Relaxed crystal structures

Y4C2F (Imma), relaxed in r2SCAN:
{"group": "Imma", "cell": {"a": 7.212, "b": 7.282, "c": 10.117}, "sites": [["Y", "8h", 0, 0.0171, 0.2433], ["Y", "8i", 0.2299, 0.25, 0.0064], ["C", "4a", 0, 0, 0], ["C", "4c", 0.25, 0.25, 0.25], ["F", "4b", 0, 0, 0.5]]}

Y2CF (R-3m), relaxed in r2SCAN:
{"group": "R-3m", "cell": {"a": 3.583, "c": 17.442}, "sites": [["Y", "6c", 0, 0, 0.2594], ["C", "3a", 0, 0, 0], ["F", "3b", 0, 0, 0.5]]}

Y3C2 (R-3m), relaxed in r2SCAN:
{"group": "R-3m", "cell": {"a": 3.631, "c": 28.242}, "sites": [["Y", "3a", 0, 0, 0], ["C", "6c", 0, 0, 0.3899], ["Y", "6c", 0, 0, 0.2366]]}

C8F (P-6m2), relaxed in r2SCAN:
{"group": "P-6m2", "cell": {"a": 4.909, "c": 4.369}, "sites": [["C", "1a", 0, 0, 0], ["C", "3j", 0.4996, 0.5004, 0], ["C", "3j", 0.168, 0.832, 0], ["C", "1e", "2/3", "1/3", 0], ["F", "1b", 0, 0, 0.5]]}

YC7 (C2/m), relaxed in r2SCAN:
{"group": "C2/m", "cell": {"a": 7.449, "b": 4.251, "c": 10.425, "beta": 86.96}, "sites": [["Y", "4i", 0.3543, 0, 0.1206], ["C", "4i", 0.0808, 0, 0.0235], ["C", "8j", 0.0134, 0.3333, 0.3436], ["C", "8j", 0.3467, 0.3328, 0.3435], ["C", "8j", 0.6802, 0.3329, 0.3437]]}

Y5C3 (R-3m), relaxed in r2SCAN:
{"group": "R-3m", "cell": {"a": 3.636, "c": 45.787}, "sites": [["Y", "3a", 0, 0, 0], ["C", "6c", 0, 0, 0.2986], ["Y", "6c", 0, 0, 0.393], ["Y", "6c", 0, 0, 0.1958], ["C", "3b", 0, 0, 0.5]]}
